Relaxed crystal structures

Cu8Ga7TcO16 (P1), relaxed in r2SCAN:
{"group": "P1", "cell": {"a": 7.566, "b": 8.286, "c": 8.291, "alpha": 78.2, "beta": 117.05, "gamma": 66.5}, "sites": [["Cu", "1a", 0.9867, 0.0813, 0.0388], ["Cu", "1a", 0.1275, 0.1121, 0.7868], ["Cu", "1a", 0.7109, 0.7632, 0.9308], ["Cu", "1a", 0.4527, 0.4627, 0.9556], ["Cu", "1a", 1.0282, 0.5889, 0.631], ["Cu", "1a", 0.0971, 0.6868, 0.2352], ["Cu", "1a", 0.7239, 0.214, 0.4772], ["Cu", "1a", 0.5477, 0.948, 0.4747], ["Tc", "1a", 0.9345, 0.8893, 0.7973], ["Ga", "1a", 0.1804, 0.8814, 0.5513], ["Ga", "1a", 0.6609, 0.5044, 0.6693], ["Ga", "1a", 0.4547, 0.2432, 0.716], ["Ga", "1a", 1.0034, 0.3434, 0.3194], ["Ga", "1a", 0.1837, 0.3635, 1.0461], ["Ga", "1a", 0.6698, -0.0081, 0.1765], ["Ga", "1a", 0.5273, 0.679, 0.2229], ["O", "1a", 1.0593, 0.6169, 1.0213], ["O", "1a", 0.1682, 0.7317, 0.7414], ["O", "1a", 0.6464, 0.3299, 0.839], ["O", "1a", 0.4943, 0.0403, 0.905], ["O", "1a", 0.9842, 0.3968, 0.7849], ["O", "1a", 0.2123, 0.8863, 1.0119], ["O", "1a", 0.6863, 0.5564, 0.1235], ["O", "1a", 0.4964, 0.7551, 0.6462], ["O", "1a", 1.0279, 0.1451, 0.501], ["O", "1a", 0.1483, 0.2129, 0.2144], ["O", "1a", 0.655, 0.812, 0.3363], ["O", "1a", 0.5306, 0.5158, 0.4136], ["O", "1a", 0.988, 0.9029, 0.2971], ["O", "1a", 0.1515, 0.4385, 0.4827], ["O", "1a", 0.5962, 0.1108, 0.6041], ["O", "1a", 0.5113, 0.2369, 0.1669]]}

Cu8FeGa7O16 (P1), relaxed in r2SCAN:
{"group": "P1", "cell": {"a": 7.56, "b": 8.403, "c": 8.371, "alpha": 78.34, "beta": 117.08, "gamma": 65.07}, "sites": [["Cu", "1a", 0.9867, 0.0813, 0.0388], ["Cu", "1a", 0.0637, 0.1305, 0.7614], ["Cu", "1a", 0.6093, 0.7695, 0.8913], ["Cu", "1a", 0.3807, 0.4705, 0.9023], ["Cu", "1a", 0.9524, 0.5956, 0.5846], ["Cu", "1a", 0.027, 0.6791, 0.1976], ["Cu", "1a", 0.6655, 0.2114, 0.445], ["Cu", "1a", 0.4994, 0.9486, 0.4319], ["Fe", "1a", 0.9118, 0.8331, 0.7668], ["Ga", "1a", 0.1047, 0.8988, 0.4845], ["Ga", "1a", 0.5824, 0.5152, 0.6165], ["Ga", "1a", 0.4097, 0.2369, 0.6649], ["Ga", "1a", 0.9242, 0.3546, 0.281], ["Ga", "1a", 0.1037, 0.3729, 1.0011], ["Ga", "1a", 0.5936, 0.0069, 0.1189], ["Ga", "1a", 0.4341, 0.7028, 0.1683], ["O", "1a", 0.9568, 0.6283, 0.968], ["O", "1a", 0.0916, 0.7414, 0.6611], ["O", "1a", 0.5713, 0.3422, 0.7817], ["O", "1a", 0.4262, 0.0548, 0.8501], ["O", "1a", 0.9108, 0.4142, 0.7333], ["O", "1a", 0.1093, 0.9017, 0.9437], ["O", "1a", 0.5985, 0.5665, 0.0779], ["O", "1a", 0.4298, 0.7685, 0.5933], ["O", "1a", 0.9546, 0.153, 0.457], ["O", "1a", 0.0727, 0.2304, 0.1747], ["O", "1a", 0.573, 0.8301, 0.2725], ["O", "1a", 0.4491, 0.5332, 0.3601], ["O", "1a", 0.9138, 0.9193, 0.2322], ["O", "1a", 0.0888, 0.4396, 0.4383], ["O", "1a", 0.5771, 0.0834, 0.5846], ["O", "1a", 0.4292, 0.2537, 0.1073]]}

Cu8Ga7NbO16 (P1), relaxed in r2SCAN:
{"group": "P1", "cell": {"a": 7.752, "b": 8.61, "c": 8.285, "alpha": 76.5, "beta": 114.39, "gamma": 62.97}, "sites": [["Cu", "1a", 0.9867, 0.0813, 0.0388], ["Cu", "1a", 0.0572, 0.1673, 0.6813], ["Cu", "1a", 0.6662, 0.741, 0.8422], ["Cu", "1a", 0.4045, 0.4731, 0.8959], ["Cu", "1a", 0.9526, 0.6001, 0.5942], ["Cu", "1a", 0.2114, 0.5823, 0.3091], ["Cu", "1a", 0.5522, 0.3319, 0.2871], ["Cu", "1a", 0.531, 0.9625, 0.4327], ["Nb", "1a", 0.9701, 0.8104, 0.7963], ["Ga", "1a", 0.1529, 0.8953, 0.4768], ["Ga", "1a", 0.6452, 0.4824, 0.6388], ["Ga", "1a", 0.4537, 0.2224, 0.6701], ["Ga", "1a", 0.9928, 0.3547, 0.2785], ["Ga", "1a", 0.1346, 0.3791, 0.956], ["Ga", "1a", 0.6714, -0.0187, 0.1266], ["Ga", "1a", 0.5019, 0.7067, 0.1623], ["O", "1a", 0.9774, 0.6781, 1.0146], ["O", "1a", 0.125, 0.7501, 0.6528], ["O", "1a", 0.5713, 0.3467, 0.7727], ["O", "1a", 0.5018, 0.0237, 0.867], ["O", "1a", 0.9787, 0.2691, 0.8383], ["O", "1a", 0.1776, 0.8696, 0.9431], ["O", "1a", 0.669, 0.5673, 0.0755], ["O", "1a", 0.4771, 0.7469, 0.5891], ["O", "1a", 1.0309, 0.1429, 0.4552], ["O", "1a", 0.1833, 0.2395, 0.202], ["O", "1a", 0.6428, 0.8129, 0.2855], ["O", "1a", 0.5217, 0.5305, 0.368], ["O", "1a", 0.9764, 0.9118, 0.2303], ["O", "1a", 0.1308, 0.4338, 0.4536], ["O", "1a", 0.6529, 0.0743, 0.5982], ["O", "1a", 0.4907, 0.227, 0.1108]]}

Cu8Ga7OsO16 (P1), relaxed in r2SCAN:
{"group": "P1", "cell": {"a": 7.569, "b": 8.272, "c": 8.235, "alpha": 77.09, "beta": 117.13, "gamma": 67.76}, "sites": [["Cu", "1a", 0.9867, 0.0813, 0.0388], ["Cu", "1a", 0.1132, 0.1633, 0.8116], ["Cu", "1a", 0.6829, 0.7843, 0.9069], ["Cu", "1a", 0.4459, 0.4829, 0.9286], ["Cu", "1a", 1.0398, 0.5928, 0.5978], ["Cu", "1a", 0.0719, 0.718, 0.2069], ["Cu", "1a", 0.7277, 0.2226, 0.4887], ["Cu", "1a", 0.5329, 0.9612, 0.4663], ["Os", "1a", 0.912, 0.8932, 0.7943], ["Ga", "1a", 0.1542, 0.9009, 0.5393], ["Ga", "1a", 0.6526, 0.5272, 0.6635], ["Ga", "1a", 0.443, 0.2636, 0.7055], ["Ga", "1a", 0.9836, 0.3564, 0.3065], ["Ga", "1a", 0.1835, 0.3813, 1.0495], ["Ga", "1a", 0.6464, 0.0122, 0.1647], ["Ga", "1a", 0.5067, 0.6933, 0.2045], ["O", "1a", 1.1407, 0.6148, 1.0484], ["O", "1a", 0.1286, 0.7513, 0.723], ["O", "1a", 0.6426, 0.3432, 0.8334], ["O", "1a", 0.4744, 0.0629, 0.8916], ["O", "1a", 0.9708, 0.4353, 0.7789], ["O", "1a", 0.2023, 0.902, 0.9817], ["O", "1a", 0.6736, 0.5755, 0.1079], ["O", "1a", 0.4653, 0.7746, 0.629], ["O", "1a", 1.0107, 0.1594, 0.495], ["O", "1a", 0.1385, 0.228, 0.2098], ["O", "1a", 0.6384, 0.8239, 0.3273], ["O", "1a", 0.5429, 0.519, 0.4176], ["O", "1a", 0.9644, 0.9202, 0.2804], ["O", "1a", 0.1441, 0.4532, 0.4595], ["O", "1a", 0.5899, 0.1216, 0.6014], ["O", "1a", 0.5046, 0.2509, 0.1609]]}

Cu8FeGa7O16 (P1), relaxed in HSEsol:
{"group": "P1", "cell": {"a": 7.531, "b": 8.329, "c": 8.372, "alpha": 78.12, "beta": 116.74, "gamma": 64.58}, "sites": [["Cu", "1a", 0.9867, 0.0813, 0.0388], ["Cu", "1a", 0.1073, 0.117, 0.734], ["Cu", "1a", 0.6251, 0.7621, 0.876], ["Cu", "1a", 0.4358, 0.4623, 0.9023], ["Cu", "1a", 0.9843, 0.5838, 0.5726], ["Cu", "1a", 0.0866, 0.65, 0.213], ["Cu", "1a", 0.6679, 0.2317, 0.4112], ["Cu", "1a", 0.5193, 0.9447, 0.4267], ["Fe", "1a", 0.9588, 0.8383, 0.7755], ["Ga", "1a", 0.1362, 0.8877, 0.4836], ["Ga", "1a", 0.6266, 0.5071, 0.6152], ["Ga", "1a", 0.4531, 0.2257, 0.6617], ["Ga", "1a", 0.9647, 0.3461, 0.2781], ["Ga", "1a", 0.1347, 0.3746, 0.9956], ["Ga", "1a", 0.628, 0.006, 0.1155], ["Ga", "1a", 0.4711, 0.7056, 0.1652], ["O", "1a", 0.9901, 0.6343, 0.9581], ["O", "1a", 0.1123, 0.7392, 0.6573], ["O", "1a", 0.6044, 0.3379, 0.7721], ["O", "1a", 0.4769, 0.0456, 0.853], ["O", "1a", 0.9549, 0.3994, 0.7397], ["O", "1a", 0.1469, 0.9094, 0.9426], ["O", "1a", 0.6374, 0.5614, 0.0799], ["O", "1a", 0.4609, 0.7609, 0.5907], ["O", "1a", 0.9909, 0.1459, 0.4511], ["O", "1a", 0.1101, 0.2275, 0.1694], ["O", "1a", 0.6096, 0.8294, 0.2689], ["O", "1a", 0.488, 0.5347, 0.3573], ["O", "1a", 0.9508, 0.909, 0.2332], ["O", "1a", 0.1311, 0.4277, 0.4359], ["O", "1a", 0.6243, 0.0728, 0.5835], ["O", "1a", 0.4599, 0.2543, 0.101]]}

Cu8Ga7OsO16 (P1), relaxed in r2SCANh:
{"group": "P1", "cell": {"a": 7.56, "b": 8.293, "c": 8.244, "alpha": 77.07, "beta": 117.05, "gamma": 67.46}, "sites": [["Cu", "1a", 0.9867, 0.0813, 0.0388], ["Cu", "1a", 0.1079, 0.1579, 0.8023], ["Cu", "1a", 0.6693, 0.7837, 0.9004], ["Cu", "1a", 0.4486, 0.4749, 0.9329], ["Cu", "1a", 1.03, 0.5916, 0.5942], ["Cu", "1a", 0.0634, 0.719, 0.2], ["Cu", "1a", 0.7177, 0.2224, 0.4764], ["Cu", "1a", 0.5199, 0.9602, 0.4563], ["Os", "1a", 0.9041, 0.8914, 0.7823], ["Ga", "1a", 0.1502, 0.8959, 0.5355], ["Ga", "1a", 0.6447, 0.5236, 0.6553], ["Ga", "1a", 0.4412, 0.2577, 0.6995], ["Ga", "1a", 0.9796, 0.3529, 0.3057], ["Ga", "1a", 0.1723, 0.3799, 1.0417], ["Ga", "1a", 0.6404, 0.0102, 0.1595], ["Ga", "1a", 0.4987, 0.6938, 0.1976], ["O", "1a", 1.1143, 0.6164, 1.0361], ["O", "1a", 0.1287, 0.7461, 0.7203], ["O", "1a", 0.6329, 0.342, 0.8225], ["O", "1a", 0.4749, 0.0593, 0.888], ["O", "1a", 0.9635, 0.43, 0.7742], ["O", "1a", 0.191, 0.8984, 0.9767], ["O", "1a", 0.6698, 0.5722, 0.107], ["O", "1a", 0.4615, 0.77, 0.6244], ["O", "1a", 1.0061, 0.1542, 0.4902], ["O", "1a", 0.1296, 0.2289, 0.2044], ["O", "1a", 0.6265, 0.8254, 0.3168], ["O", "1a", 0.5329, 0.5196, 0.4083], ["O", "1a", 0.9593, 0.9158, 0.2781], ["O", "1a", 0.1391, 0.4466, 0.4602], ["O", "1a", 0.5831, 0.1186, 0.5923], ["O", "1a", 0.4932, 0.2491, 0.1528]]}

Cu8CoGa7O16 (P1), relaxed in r2SCAN:
{"group": "P1", "cell": {"a": 7.542, "b": 8.374, "c": 8.437, "alpha": 77.84, "beta": 117.11, "gamma": 65.4}, "sites": [["Cu", "1a", 0.9867, 0.0813, 0.0388], ["Cu", "1a", 0.0649, 0.102, 0.7236], ["Cu", "1a", 0.6156, 0.7671, 0.873], ["Cu", "1a", 0.3722, 0.4769, 0.8887], ["Cu", "1a", 0.9462, 0.59, 0.5783], ["Cu", "1a", 0.0354, 0.6709, 0.1864], ["Cu", "1a", 0.6524, 0.2092, 0.4239], ["Cu", "1a", 0.5006, 0.9405, 0.4214], ["Co", "1a", 0.9112, 0.8472, 0.7567], ["Ga", "1a", 0.1012, 0.8921, 0.4723], ["Ga", "1a", 0.583, 0.5073, 0.6094], ["Ga", "1a", 0.4046, 0.2324, 0.6511], ["Ga", "1a", 0.9165, 0.3596, 0.2649], ["Ga", "1a", 0.097, 0.3754, 0.9845], ["Ga", "1a", 0.5896, 0.0057, 0.1064], ["Ga", "1a", 0.4304, 0.7027, 0.1601], ["O", "1a", 0.9542, 0.6311, 0.9522], ["O", "1a", 0.0804, 0.74, 0.646], ["O", "1a", 0.5644, 0.3375, 0.7706], ["O", "1a", 0.4243, 0.0483, 0.8408], ["O", "1a", 0.9117, 0.4011, 0.7261], ["O", "1a", 0.1081, 0.9112, 0.9408], ["O", "1a", 0.5871, 0.5682, 0.0653], ["O", "1a", 0.4294, 0.7615, 0.5878], ["O", "1a", 0.9467, 0.1522, 0.437], ["O", "1a", 0.0613, 0.239, 0.1582], ["O", "1a", 0.5772, 0.8245, 0.2652], ["O", "1a", 0.4395, 0.5343, 0.3496], ["O", "1a", 0.9128, 0.9117, 0.2216], ["O", "1a", 0.0825, 0.4393, 0.4267], ["O", "1a", 0.5623, 0.0849, 0.5643], ["O", "1a", 0.426, 0.2529, 0.0937]]}

Cu8Ga7RuO16 (P1), relaxed in r2SCAN:
{"group": "P1", "cell": {"a": 7.638, "b": 8.373, "c": 8.206, "alpha": 77.52, "beta": 115.94, "gamma": 65.27}, "sites": [["Cu", "1a", 0.9867, 0.0813, 0.0388], ["Cu", "1a", 0.1031, 0.157, 0.7982], ["Cu", "1a", 0.6891, 0.7853, 0.8988], ["Cu", "1a", 0.5168, 0.4491, 1.0053], ["Cu", "1a", 0.9404, 0.6591, 0.5583], ["Cu", "1a", 0.0636, 0.7177, 0.2013], ["Cu", "1a", 0.7216, 0.223, 0.4722], ["Cu", "1a", 0.5108, 0.9699, 0.4523], ["Ru", "1a", 0.9156, 0.8827, 0.7487], ["Ga", "1a", 0.1566, 0.8837, 0.5413], ["Ga", "1a", 0.6352, 0.5206, 0.6477], ["Ga", "1a", 0.4401, 0.2591, 0.6884], ["Ga", "1a", 0.9892, 0.351, 0.3172], ["Ga", "1a", 0.1545, 0.3784, 1.0282], ["Ga", "1a", 0.6401, 0.0081, 0.1471], ["Ga", "1a", 0.4831, 0.7015, 0.1838], ["O", "1a", 1.0406, 0.6288, 1.0052], ["O", "1a", 0.18, 0.6931, 0.7349], ["O", "1a", 0.6256, 0.3408, 0.8168], ["O", "1a", 0.479, 0.0545, 0.877], ["O", "1a", 0.9517, 0.4317, 0.7585], ["O", "1a", 0.1703, 0.9053, 0.9604], ["O", "1a", 0.6758, 0.5759, 0.1059], ["O", "1a", 0.4644, 0.7733, 0.6181], ["O", "1a", 1.011, 0.1488, 0.4951], ["O", "1a", 0.1299, 0.2241, 0.2055], ["O", "1a", 0.6036, 0.8362, 0.2953], ["O", "1a", 0.5174, 0.526, 0.3938], ["O", "1a", 0.9587, 0.9199, 0.2771], ["O", "1a", 0.124, 0.4523, 0.4715], ["O", "1a", 0.5778, 0.1324, 0.5721], ["O", "1a", 0.47, 0.2553, 0.1256]]}

Cu8NiGa7O16 (P1), relaxed in r2SCAN:
{"group": "P1", "cell": {"a": 7.48, "b": 8.614, "c": 8.096, "alpha": 76.69, "beta": 114.38, "gamma": 64.66}, "sites": [["Cu", "1a", 0.9867, 0.0813, 0.0388], ["Cu", "1a", 0.0499, 0.1602, 0.7595], ["Cu", "1a", 0.6689, 0.7913, 0.9038], ["Cu", "1a", 0.4503, 0.4745, 0.9496], ["Cu", "1a", 1.0149, 0.5981, 0.5445], ["Cu", "1a", 0.0554, 0.6913, 0.2242], ["Cu", "1a", 0.5493, 0.3158, 0.3165], ["Cu", "1a", 0.4954, 0.951, 0.498], ["Ni", "1a", 0.9029, 0.8512, 0.7831], ["Ga", "1a", 0.1, 0.905, 0.5034], ["Ga", "1a", 0.5909, 0.5262, 0.6161], ["Ga", "1a", 0.44, 0.2345, 0.6581], ["Ga", "1a", 0.9362, 0.3473, 0.2901], ["Ga", "1a", 0.1001, 0.382, 0.9937], ["Ga", "1a", 0.6041, 0.0124, 0.1212], ["Ga", "1a", 0.4456, 0.7299, 0.1599], ["O", "1a", 1.0046, 0.6106, 1.0045], ["O", "1a", 0.09, 0.7365, 0.6786], ["O", "1a", 0.5773, 0.3478, 0.7796], ["O", "1a", 0.4487, 0.0554, 0.8495], ["O", "1a", 0.9136, 0.4296, 0.7247], ["O", "1a", 0.1234, 0.9145, 0.9356], ["O", "1a", 0.6262, 0.5821, 0.0784], ["O", "1a", 0.4176, 0.7756, 0.5819], ["O", "1a", 0.9608, 0.1545, 0.4768], ["O", "1a", 0.075, 0.2284, 0.1719], ["O", "1a", 0.58, 0.8439, 0.2804], ["O", "1a", 0.4573, 0.5518, 0.3528], ["O", "1a", 0.9176, 0.9438, 0.2324], ["O", "1a", 0.1131, 0.4219, 0.4409], ["O", "1a", 0.5962, 0.1151, 0.5479], ["O", "1a", 0.4205, 0.2643, 0.0824]]}

Cu8Ga7MoO16 (P1), relaxed in r2SCAN:
{"group": "P1", "cell": {"a": 7.593, "b": 8.325, "c": 8.315, "alpha": 78.24, "beta": 117.08, "gamma": 66.16}, "sites": [["Cu", "1a", 0.9867, 0.0813, 0.0388], ["Cu", "1a", 0.1253, 0.1184, 0.786], ["Cu", "1a", 0.7014, 0.767, 0.9314], ["Cu", "1a", 0.4542, 0.4662, 0.9484], ["Cu", "1a", 1.0214, 0.5906, 0.6236], ["Cu", "1a", 0.0939, 0.688, 0.2329], ["Cu", "1a", 0.723, 0.2197, 0.4742], ["Cu", "1a", 0.5377, 0.9501, 0.4695], ["Mo", "1a", 0.9395, 0.8788, 0.8032], ["Ga", "1a", 0.1782, 0.886, 0.545], ["Ga", "1a", 0.6601, 0.5073, 0.6664], ["Ga", "1a", 0.4557, 0.2455, 0.711], ["Ga", "1a", 1.0013, 0.3446, 0.3175], ["Ga", "1a", 0.184, 0.3601, 1.047], ["Ga", "1a", 0.6672, -0.0016, 0.1716], ["Ga", "1a", 0.5286, 0.6834, 0.2221], ["O", "1a", 1.0585, 0.6141, 1.0217], ["O", "1a", 0.1568, 0.7391, 0.7284], ["O", "1a", 0.6449, 0.3331, 0.834], ["O", "1a", 0.4932, 0.0456, 0.9005], ["O", "1a", 0.984, 0.4003, 0.7832], ["O", "1a", 0.2122, 0.8875, 1.0084], ["O", "1a", 0.6835, 0.5589, 0.1207], ["O", "1a", 0.4962, 0.7577, 0.645], ["O", "1a", 1.0262, 0.1479, 0.4992], ["O", "1a", 0.1482, 0.2121, 0.2147], ["O", "1a", 0.6544, 0.8176, 0.3312], ["O", "1a", 0.528, 0.5222, 0.4098], ["O", "1a", 0.9861, 0.9079, 0.2912], ["O", "1a", 0.1521, 0.4405, 0.4759], ["O", "1a", 0.6054, 0.1079, 0.605], ["O", "1a", 0.5078, 0.2432, 0.1618]]}

Cu8Ga7WO16 (P1), relaxed in r2SCAN:
{"group": "P1", "cell": {"a": 7.566, "b": 8.295, "c": 8.307, "alpha": 77.88, "beta": 117.2, "gamma": 67}, "sites": [["Cu", "1a", 0.9867, 0.0813, 0.0388], ["Cu", "1a", 0.1183, 0.124, 0.7888], ["Cu", "1a", 0.6937, 0.7722, 0.9247], ["Cu", "1a", 0.4524, 0.4716, 0.9424], ["Cu", "1a", 1.0376, 0.5801, 0.6215], ["Cu", "1a", 0.0834, 0.6982, 0.2249], ["Cu", "1a", 0.7216, 0.2205, 0.476], ["Cu", "1a", 0.5386, 0.9515, 0.4731], ["W", "1a", 0.9307, 0.888, 0.8073], ["Ga", "1a", 0.1735, 0.8862, 0.5495], ["Ga", "1a", 0.6609, 0.5095, 0.6708], ["Ga", "1a", 0.4487, 0.2513, 0.7157], ["Ga", "1a", 0.9992, 0.3445, 0.3161], ["Ga", "1a", 0.1876, 0.3627, 1.05], ["Ga", "1a", 0.6638, 0.0003, 0.1754], ["Ga", "1a", 0.5318, 0.6805, 0.2272], ["O", "1a", 1.0833, 0.6117, 1.0311], ["O", "1a", 0.1426, 0.7454, 0.7315], ["O", "1a", 0.6485, 0.3324, 0.8411], ["O", "1a", 0.4853, 0.0497, 0.9037], ["O", "1a", 0.9832, 0.4043, 0.7867], ["O", "1a", 0.2174, 0.8828, 1.0149], ["O", "1a", 0.6835, 0.5601, 0.1223], ["O", "1a", 0.4907, 0.7579, 0.6483], ["O", "1a", 1.0269, 0.1478, 0.5016], ["O", "1a", 0.1475, 0.2133, 0.2148], ["O", "1a", 0.6569, 0.8156, 0.3392], ["O", "1a", 0.5329, 0.5188, 0.4171], ["O", "1a", 0.9832, 0.9074, 0.2945], ["O", "1a", 0.1517, 0.4428, 0.4718], ["O", "1a", 0.6014, 0.1103, 0.6126], ["O", "1a", 0.5112, 0.2434, 0.167]]}
